Crystal record: Cs2KNaOAt2 (Immm)

Cs2KNaOAt2 was derived from Cs2Rb2OAt2 (I4/mmm; itself a constructed crystal) by replacing Rb by Na, then replacing 50% of the Na by K in an ordered pattern.

Method
Our DFT code relaxed the cell in r2SCAN, with our DFT code's soft PAW datasets, plane waves to 620 eV, Gaussian smearing of 0.02 eV. A copy was also relaxed with the hybrid HSE06 (our DFT code) and PBEsol (our DFT code).

Computing times, on virtual CPUs of a shared AMD EPYC server
Method | k-points | One run
r2SCAN (our DFT code) | 5×5×5 | 1.8 min on 1 CPU
PBEsol (our DFT code) | 5×5×5 | 75 s on 1 CPU
r2SCAN+rVV10 (our DFT code) | 5×5×5 | 54 s on 1 CPU
HSE06 (our DFT code) | 3×3×3 | 85 s on 2 CPUs
HSE12s+SOC (our DFT code) | 3×3×3 | 2.9 min on 8 CPUs
One run is the wall time to compute the 7-atom cell from scratch, at fixed geometry with those k-points, plus any analysis of its bands, orbitals and charges, which differs between methods. Semilocal runs correct the energies, forces and stresses of HSE06 (our DFT code) and HSE12s+SOC (our DFT code) for a coarse k-mesh, and a single run's time leaves them out.

Spin-orbit coupling splits the 6p bands of At by 2 eV or more, so the gaps, masses and densities of states of a method without it are rough. The HSE06 k-mesh is coarse, which can put its gap about 0.05 eV off.

Structure
Orthorhombic, Immm (No. 71), with a = 4.904 Å, b = 5.923 Å, c = 19.289 Å
O 2a (0, 0, 0)
K 2d (0, 1/2, 0)
Na 2b (1/2, 0, 0)
Cs 4i (0, 0, 0.1461)
At 4i (0, 0, 0.3635)

Cs has 5 At at 3.85 to 4.19 and 1 O at 2.82 Å; K has 4 At at 3.60 and 2 O at 2.96 Å.

Properties
Property | Method and value
Band gap (eV) | r2SCAN gives 1.66, HSE06 gives 2.42, PBEsol gives 1.27
Formation energy (eV/atom) | r2SCAN gives −1.508, HSE06 gives −1.427, PBEsol gives −1.314
Volume per atom (Å³) | r2SCAN gives 40.02, HSE06 gives 40.53, PBEsol gives 38.42
Bulk modulus (GPa) | HSE06 gives 11
Harmonic-mean electron mass (m_e) | r2SCAN gives 0.313, HSE06 gives 0.313, PBEsol gives 0.279
Mean electronic permittivity | r2SCAN gives 3.21

In r2SCAN the gap is direct; the valence edge is mainly O p.

Stability
At 0 K, r2SCAN finds a vibration that is very soft or unstable, though PBEsol in the program VASP finds no imaginary vibration at the zone centre.